Relaxed structures: amorphous Sn30In28Zn24Ga18 oxide

A learned potential made each cell by melting and quenching, and DFT then relaxed it at 0 K.

A cell of the glass, with its volume free (Ga7In11O60Sn12Zn9), relaxed in r2SCAN+rVV10:
99
Lattice="10.8351 0 0 0 10.8351 0 0 0 10.8351" pbc="T T T"
O 6.921 2.219 0.113
O 9.368 3.24 0.685
O 3.399 2.025 0.828
O 7.472 5.073 0.811
In 5.168 1.01 0.878
O 10.225 6.205 0.886
O 1.66 3.953 1.132
In 8.194 9.536 1.193
O 2.325 7.105 1.466
Sn 3.116 5.326 1.58
Ga 6.496 6.57 1.677
Sn 3.109 9.042 1.674
Sn 8.196 1.895 1.857
O 1.164 9.595 1.882
Sn 9.158 4.891 2.046
O 6.603 8.502 2.107
In 0.407 7.531 2.181
O 4.46 10.417 2.259
O 4.922 5.814 2.418
O 9.018 0.228 2.497
O 6.422 1.276 2.549
In 2.161 2.456 2.556
O 9.517 8.545 2.701
O 7.914 6.236 2.992
O 8.498 3.342 3.205
O 10.742 4.96 3.328
O 2.803 4.516 3.434
O 3.976 8.255 3.362
In 10.832 10.54 3.55
O 0.471 1.786 3.567
Sn 5.657 9.469 3.726
O 3.375 1.667 3.935
Ga 8.525 7.676 4.04
Zn 5.242 1.82 4.098
O 5.668 3.711 4.148
Ga 4.571 5.205 4.196
O 1.156 7.331 4.155
Ga 1.437 5.484 4.466
In 10.123 3.265 4.647
O 7.058 8.473 4.78
O 1.847 10.011 4.795
Sn 2.818 8.269 5.043
O 5.999 0.187 5.094
O 3.248 6.223 5.144
O 9.967 9.886 5.325
Zn 2.45 0.938 5.417
O 9.562 7.053 5.435
Ga 6.798 4.201 5.511
O 9.179 1.748 5.639
O 5.779 5.8 5.72
O 0.699 4.446 5.832
O 8.588 4.461 5.811
O 4.624 8.903 5.777
Zn 7.457 1.097 5.976
Zn 6.215 7.665 6.374
In 0.082 8.385 6.387
O 4.056 1.285 6.561
O 6.539 2.756 6.625
O 2.02 7.829 6.848
In 10.189 0.503 6.872
O 1.207 1.562 6.885
O 3.678 4.074 6.874
Zn 4.019 5.95 6.888
Sn 9.055 5.896 7.032
Sn 4.906 10.432 7.165
In 1.723 3.545 7.409
O 7.654 7.158 7.57
O 8.201 10.756 7.716
Sn 4.903 2.745 7.773
O 10.612 6.796 7.905
O 0.064 9.788 8.04
O 3.187 10.077 8.128
O 5.971 9.061 8.157
Zn 7.971 8.88 8.336
Zn 2.175 0.775 8.552
O 5.729 1.046 8.596
O 4.053 6.779 8.558
O 3.254 2.424 8.909
O 8.706 2.476 8.946
In 2.559 8.253 8.873
O 5.993 4.287 8.976
O 8.963 5.267 9.099
O 1.006 3.85 9.32
Sn 7.568 0.824 9.433
Ga 5.047 5.748 9.71
Sn 10.088 6.836 9.842
O 0.904 1.035 10.01
Zn 10.499 2.552 9.972
Sn 7.748 3.926 10.016
O 8.903 8.463 10.138
Zn 5.493 8.81 10.084
In 10.787 10.042 10.115
O 0.85 8.094 10.156
Ga 2.527 3.246 10.409
O 3.769 4.774 10.631
O 3.621 9.064 10.615
O 9.063 0.263 10.714
O 5.855 7.008 10.765
O 6.509 10.377 10.764

A cell of the glass, with its volume free (Ga7In11O61Sn12Zn10), relaxed in r2SCAN+rVV10:
101
Lattice="10.8591 0 0 0 10.8591 0 0 0 10.8591" pbc="T T T"
Ga 7.984 8.643 0.015
O 3.903 9.734 0.342
O 3.896 2.059 0.571
O 10.847 6.5 0.692
In 8.231 1.182 0.812
In 5.719 3.255 0.809
Sn 2.748 0.389 0.919
O 3.997 4.696 0.902
Sn 2.431 3.428 1.063
Zn 10.284 4.602 1.154
O 0.711 10.324 1.299
O 5.379 7.1 1.521
O 9.707 2.686 1.734
O 8.302 8.058 1.68
In 0.817 8.181 1.702
O 2.768 7.731 1.998
O 1.782 1.776 2.12
O 6.877 2.045 2.132
Sn 4.484 8.853 2.117
O 1.563 4.671 2.348
Zn 3.355 5.966 2.267
O 6.122 9.976 2.335
O 9.069 0.002 2.356
O 6.355 4.483 2.596
O 8.998 5.299 2.632
In 7.121 6.482 2.566
O 3.506 10.669 2.714
In 10.743 1.115 2.821
Zn 5.735 0.852 3.192
In 8.38 3.374 3.222
In 7.919 9.517 3.37
O 10.855 7.971 3.593
O 3.853 5.205 4.004
Zn 9.686 6.513 3.955
Ga 2.661 0.649 4.117
O 4.559 2.144 4.084
O 4.566 8.32 4.055
Zn 2.155 4.253 4.176
O 0.984 10.676 4.217
O 7.858 7.638 4.254
Sn 5.522 3.952 4.429
O 9.912 2.216 4.49
O 6.786 0.032 4.759
O 2.041 2.304 4.898
O 7.273 3.007 4.946
Ga 0.045 9.255 4.902
O 6.137 5.881 4.956
Ga 4.456 6.766 5.08
Zn 5.422 9.678 5.259
O 9.331 10.166 5.404
O 0.827 4.627 5.479
O 3.621 10.742 5.582
O 9.164 5.759 5.68
In 8.207 1.247 5.761
Ga 7.571 6.654 5.949
Sn 0.351 2.758 6.014
O 2.889 6.896 6.109
In 3.969 1.869 6.287
O 4.722 3.81 6.279
Zn 3.155 8.806 6.402
O 5.153 8.153 6.459
O 10.807 8.265 6.512
In 0.045 6.069 6.781
O 9.777 1.848 7.081
O 7.79 8.2 7.133
Sn 9.306 9.491 7.365
O 2.084 2.021 7.509
O 6.616 5.95 7.645
O 7.912 0.127 7.678
O 5.316 1.665 7.912
O 0.207 3.831 7.925
Zn 3.223 6.121 7.865
O 2.744 9.663 7.986
Ga 1.832 0.311 8.135
O 7.877 3.681 8.088
In 5.645 3.768 8.169
Sn 6.043 7.885 8.235
O 0.058 10.515 8.157
O 1.362 6.26 8.43
O 9.544 6.406 8.499
O 3.556 4.351 8.636
Ga 1.898 3.618 8.743
O 5.407 9.655 8.832
Sn 9.522 2.822 8.891
Sn 6.459 0.427 9.055
Sn 7.92 5.436 9.216
O 4.313 7.165 9.173
Zn 3.359 8.856 9.602
Sn 0.114 7.114 9.696
O 9.575 8.85 9.734
O 7.147 7.283 9.921
O 1.779 0.631 9.993
O 9.745 1.235 10.136
O 6.168 4.706 10.099
O 6.821 2.025 10.215
Sn 0.046 10.391 10.206
O 9.196 4.282 10.323
O 1.296 8.63 10.277
O 1.19 3.555 10.425
O 7.47 10.352 10.59
Zn 4.945 6.15 10.708

A cell of the glass, with its volume free (Ga7In11O60Sn12Zn9), relaxed in r2SCAN+rVV10:
99
Lattice="10.7729 0 0 0 10.7729 0 0 0 10.7729" pbc="T T T"
O 1.266 3.327 0.192
In 4.63 7.432 0.261
O 2.437 0.989 0.361
O 9.394 4.732 0.493
Zn 5.931 4.307 0.612
O 8.287 8.222 0.722
O 5.343 9.372 0.74
O 4.9 1.424 0.82
O 2.477 9.109 0.774
Ga 3.935 10.541 0.755
In 0.531 8.032 0.872
O 6.287 6.135 0.956
O 10.478 10.014 1.032
O 7.643 10.766 1.042
Sn 3.136 2.782 1.1
Ga 6.68 1.562 1.436
Sn 0.574 4.793 1.432
Zn 9.491 0.955 1.45
In 8.328 6.316 1.55
O 8.334 2.482 1.91
Sn 1.428 10.679 1.861
O 2.487 4.521 2.158
O 3.982 7.11 2.249
O 10.501 6.527 2.305
Zn 7.737 9.185 2.337
O 0.396 1.498 2.413
O 5.921 4.056 2.636
O 3.321 10.685 2.662
O 3.492 2.397 3.047
In 5.587 6.085 3.091
O 1.115 9.002 3.073
O 0.04 3.941 3.227
In 3.426 8.727 3.323
O 8.385 5.238 3.402
O 6.952 7.632 3.439
O 6.561 1.495 3.48
Sn 7.569 3.397 3.605
O 5.292 9.686 4.011
O 8.693 9.699 3.97
Ga 0.179 2.154 4.147
In 4.621 0.955 4.183
Sn 2.924 3.983 4.151
Sn 10.252 5.59 4.273
Zn 8.07 0.636 4.635
O 4.274 5.485 4.626
Sn 10.614 9.191 4.63
O 9.059 2.32 4.696
O 0.312 0.398 4.894
O 1.634 5.515 4.872
O 10.108 7.336 5.066
Sn 6.679 8.767 5.148
O 1.619 2.786 5.243
O 2.701 8.327 5.259
O 4.328 2.894 5.486
O 7.125 3.926 5.566
Ga 3.135 6.58 5.585
O 3.701 0.237 5.953
O 10.003 4.526 6.031
O 7.043 10.588 6.072
O 5.128 7.997 6.318
O 7.758 7.701 6.41
Ga 3.739 9.282 6.604
O 10.717 9.272 6.644
Sn 8.722 3.157 6.739
Ga 5.654 3.453 6.724
Zn 0.1 0.359 6.847
In 2.842 1.909 6.835
Zn 1.021 4.968 6.811
O 9.241 1.278 7.28
O 2.874 5.967 7.27
O 6.994 2.41 7.625
In 9.479 7.962 7.601
Ga 7.584 0.424 7.758
O 5.478 5.015 7.82
O 0.308 6.49 7.831
In 6.431 6.859 7.787
O 1.346 1.106 8.09
O 4.307 2.751 8.135
O 1.826 3.787 8.232
O 3.036 9.199 8.234
O 9.715 3.627 8.667
Sn 3.646 4.712 8.749
O 8.339 6.561 8.744
In 1.913 7.601 8.699
O 8.51 9.728 8.777
O 6.278 0.196 9.098
Sn 0.594 2.494 9.27
Zn 5.555 1.957 9.408
In 10.008 5.633 9.401
O 5.922 7.981 9.409
O 0.176 8.519 9.553
O 3.388 6.436 9.758
Zn 10.147 10.241 9.809
O 9.951 1.424 10.242
Sn 7.032 9.425 10.238
Zn 8.695 3.025 10.506
O 6.829 2.805 10.611
O 4.173 3.902 10.58
O 0.859 6.153 10.71

A cell of the glass, with its volume free (Ga7In11O61Sn12Zn10), relaxed in r2SCAN+rVV10:
101
Lattice="10.7729 0 0 0 10.7729 0 0 0 10.7729" pbc="T T T"
O 1.849 7.868 0.191
O 8.384 0.435 0.303
In 1.541 1.348 0.329
Zn 2.758 4.023 0.333
In 6.566 10.144 0.42
O 6.823 5.513 0.497
O 4.473 3.154 0.805
O 3.577 5.763 1.045
O 4.986 8.858 1.042
O 9.607 3.84 1.097
In 3.068 9.466 1.121
O 9.565 6.7 1.222
Sn 5.386 6.884 1.16
Zn 6.361 3.615 1.318
O 1.749 3.07 1.737
O 3.08 0.7 1.913
O 0.123 1.054 2.019
Zn 0.238 7.939 2.234
Ga 8.19 5.953 2.304
O 6.986 7.366 2.283
In 9.079 0.162 2.369
O 7.073 10.277 2.509
Sn 3.64 2.497 2.61
Sn 10.505 2.914 2.614
O 1.688 9.177 2.581
O 7.225 4.459 2.825
Ga 2.794 5.955 2.766
O 5.661 2.292 2.924
O 1.024 6.262 2.912
O 4.269 7.065 3.073
O 9.569 9.04 3.212
O 8.667 2.098 3.317
Zn 5.854 0.407 3.633
O 3.285 4.316 3.586
Zn 7.651 8.669 3.574
O 8.835 6.23 4.121
In 2.304 10.432 4.099
O 4.468 10.029 4.189
Sn 7.072 3.113 4.262
O 0.236 3.627 4.371
O 2.969 1.832 4.508
Zn 10.768 6.124 4.597
Sn 4.551 8.107 4.747
O 0.521 0.11 5.033
O 6.564 7.918 5.119
Sn 2.096 3.711 5.162
Zn 10.097 9.353 5.155
O 5.997 1.568 5.291
O 2.66 8.581 5.298
O 6.234 4.777 5.444
O 8.091 10.212 5.418
O 1.576 5.554 5.685
Sn 7.644 6.203 5.768
O 8.102 3.033 6.007
O 0.092 7.691 5.959
O 4.148 6.663 6.08
Ga 4.306 1.68 6.211
O 3.743 3.465 6.379
O 9.422 5.333 6.615
Sn 2.141 7.221 6.684
Ga 7.303 9.184 6.737
In 7.526 1.138 6.754
O 3.003 0.509 6.905
In 0.909 0.797 6.924
O 1.019 3.051 6.947
Sn 4.844 5.045 7.041
O 8.395 7.724 6.962
Sn 9.745 3.402 7.109
O 9.646 1.41 7.32
O 5.586 8.932 7.541
Ga 9.951 6.897 7.569
O 6.545 6.137 7.732
O 5.369 1.348 7.789
O 3.069 5.48 8.01
O 0.212 9.926 7.963
O 7.697 10.406 8.185
O 2.89 8.454 8.273
Zn 2.07 3.802 8.445
O 0.83 7.05 8.378
In 4.079 10.261 8.418
O 5.446 4.003 8.654
Ga 6.095 7.669 8.793
O 9.037 3.678 8.948
In 9.451 0.021 9.212
O 9.145 6.298 9.309
In 7.316 4.775 9.362
Sn 1.138 8.885 9.371
O 2.953 2.466 9.573
Sn 5.034 2.277 9.664
In 2.832 6.474 9.816
O 10.681 1.597 9.888
O 4.875 6.932 9.902
O 1.371 4.844 10.036
O 7.23 8.354 10.136
O 2.311 10.409 10.085
O 5.009 0.306 10.187
O 10.102 9.041 10.342
O 6.924 2.759 10.428
Ga 8.894 7.663 10.539
Zn 8.955 2.416 10.587
Zn 10.351 5.171 10.617

A cell of the glass, with its volume free (Ga7In11O58Sn11Zn9), relaxed in r2SCAN+rVV10:
96
Lattice="10.5883 0 0 0 10.5883 0 0 0 10.5883" pbc="T T T"
In 2.258 8.808 0.016
Sn 0.284 0.925 0.319
O 8.601 5.412 0.301
In 2.413 5.342 0.431
O 5.956 5.981 0.377
O 6.861 3.099 0.59
O 3.403 7.124 0.68
In 9.923 3.93 0.837
O 8.408 8.047 0.817
O 6.723 0.243 0.969
O 3.907 4.009 1.078
O 0.521 9.681 1.332
O 1.824 1.382 1.483
O 4.677 1.715 1.611
O 9.719 2.028 1.619
O 3.44 9.568 1.563
Ga 7.078 6.803 1.663
O 1.274 4.189 1.838
O 0.299 6.997 1.803
Sn 5.703 3.802 2.11
In 5.221 10.292 2.33
Sn 2.884 2.805 2.38
Sn 9.733 8.562 2.401
Zn 3.852 7.542 2.607
O 5.88 8.083 2.553
In 8.176 1.325 2.714
O 6.702 5.352 2.813
O 8.284 9.88 2.911
In 1.98 10.241 2.909
Ga 0.819 5.723 3.064
O 2.804 5.951 3.093
O 8.432 7.297 3.301
O 6.718 2.544 3.401
O 9.747 4.587 3.422
O 4.288 3.672 3.693
O 3.11 1.189 3.778
Ga 7.182 8.631 4.026
O 2.918 8.731 4.08
O 0.249 9.546 4.068
Zn 8.136 5.509 4.169
O 9.605 1.67 4.437
O 5.766 9.981 4.364
O 1.678 3.397 4.465
Ga 10.383 3.372 4.659
O 0.85 6.267 4.851
In 2.819 5.369 5.09
Zn 1.316 8.11 5.057
In 5.595 2.989 5.185
Ga 2.466 1.937 5.295
O 7.094 7.304 5.467
Zn 4.252 9.044 5.463
O 8.367 9.571 5.53
Sn 10.036 0.113 5.63
O 7.055 4.673 5.633
Zn 6.763 0.12 5.976
O 3.975 7.09 6.078
O 1.248 0.962 6.28
O 6.854 1.91 6.325
O 4.526 4.559 6.276
O 9.979 3.672 6.43
Sn 5.781 6.164 6.395
O 3.66 2.232 6.657
Zn 8.089 3.366 6.661
O 0.889 8.527 6.883
O 6.046 9.149 6.943
Zn 7.881 8.312 7.01
O 3.568 10.133 6.993
O 1.991 5.003 7.139
O 9.537 0.43 7.538
In 2.098 7.057 7.853
Sn 2.495 0.887 8.007
Sn 3.674 3.914 8.026
In 0.404 3.851 8.216
O 6.128 6.197 8.333
Zn 10.423 9.253 8.422
Sn 4.931 9.664 8.438
O 8.193 3.301 8.571
O 8.63 8.41 8.714
Ga 8.664 1.485 8.823
O 2.19 2.737 8.771
O 3.57 8.212 8.893
O 6.854 0.571 8.997
O 5.279 3.261 9.035
O 3.503 5.592 9.15
O 4.097 0.615 9.424
O 1.358 10.498 9.385
O 0.809 7.745 9.507
In 6.979 4.654 9.636
O 10.278 2.417 9.66
Ga 4.806 6.918 9.837
O 0.572 5.052 9.924
O 5.821 8.644 9.945
O 9.185 0.141 10.154
Sn 7.633 9.476 10.194
Sn 5.624 1.682 10.334
Zn 9.937 6.773 10.37

A cell of the glass, with its volume free (Ga7In11O61Sn12Zn10), relaxed in r2SCAN+rVV10:
101
Lattice="10.8541 0 0 0 10.8541 0 0 0 10.8541" pbc="T T T"
In 8.796 4.24 0.09
O 3.733 8.972 0.091
O 2.902 3.021 0.292
O 0.341 4.695 0.263
O 0.339 1.549 0.425
Zn 8.304 7.551 0.507
O 4.518 6.235 0.606
O 7.607 5.765 0.814
Ga 4.726 10.266 0.997
In 1.54 10.706 1.017
Sn 2.808 7.321 1.17
Ga 5.988 5.411 1.543
O 1.324 8.609 1.536
O 5.464 3.641 1.591
O 8.667 9.041 1.632
O 8.051 1.037 1.67
O 10.147 6.756 1.948
O 3.381 0.249 1.968
O 9.433 3.702 2.043
In 10.079 1.693 2.177
O 2.158 5.654 2.186
In 3.35 3.534 2.308
Sn 0.187 4.984 2.304
O 5.776 9.583 2.363
Sn 10.486 8.63 2.633
O 0.127 10.664 2.55
O 1.214 3.154 2.808
Zn 6.354 2.508 2.916
Sn 7.64 10.283 2.921
O 3.526 7.856 2.984
O 5.979 6.22 3.184
O 4.451 2.165 3.683
Sn 5.33 8.041 3.8
In 3.837 0.301 4.135
O 7.135 1.05 4.127
O 3.81 4.54 4.137
O 9.219 9.537 4.074
O 7.37 3.779 4.175
Zn 2.462 5.848 4.21
O 10.032 1.544 4.335
O 0.318 5.274 4.362
O 0.621 8.608 4.512
O 6.872 9.09 4.537
O 8.232 6.511 4.592
Zn 2.509 8.593 4.597
Zn 0.673 3.096 4.709
O 1.962 0.288 5.139
Sn 8.374 2.336 5.14
Sn 6.426 5.364 5.108
O 4.254 9.368 5.057
In 10.788 10.577 5.203
Ga 4.103 3.134 5.359
O 5.322 6.963 5.548
Sn 9.563 5.4 5.649
Sn 8.417 8.326 5.589
O 2.488 6.965 5.704
O 9.931 3.493 5.936
O 2.175 3.05 5.985
O 4.208 1.378 6.245
O 5.484 3.954 6.285
O 9.94 7.186 6.468
Ga 0.962 7.323 6.577
O 7.82 5.105 6.738
O 9.304 9.84 6.654
Zn 5.318 8.544 6.756
Sn 2.194 1.082 7.016
O 7.895 1.905 7.006
O 7.258 8.034 7.191
O 0.252 0.737 7.281
Zn 7.873 10.853 7.479
O 0.831 5.843 7.72
O 1.184 8.756 7.694
O 6.058 10.291 7.708
In 1.91 4.162 7.773
Ga 4.88 0.817 7.907
In 6.908 3.533 8.001
O 3.34 10.595 8.125
O 4.246 7.92 8.35
Zn 9.79 1.959 8.542
O 2.767 2.324 8.511
In 7.955 6.682 8.547
In 10.381 9.723 8.699
O 5.452 2.249 8.939
O 0.354 3.213 8.881
O 3.625 4.837 8.973
O 6.377 5.223 9.052
Sn 2.64 8.937 9.127
O 8.867 0.218 9.188
O 9.269 5.3 9.235
Zn 6.199 9.398 9.449
Sn 4.868 6.389 9.482
O 8.155 2.725 9.703
Ga 4.003 3.133 9.659
In 0.163 6.339 9.683
O 9.583 7.948 9.656
O 1.226 10.113 9.924
O 6.582 7.672 9.976
O 2.091 7.127 10.093
O 5.904 0.046 10.604
Zn 7.647 1.015 10.589
Ga 1.095 3.03 10.555
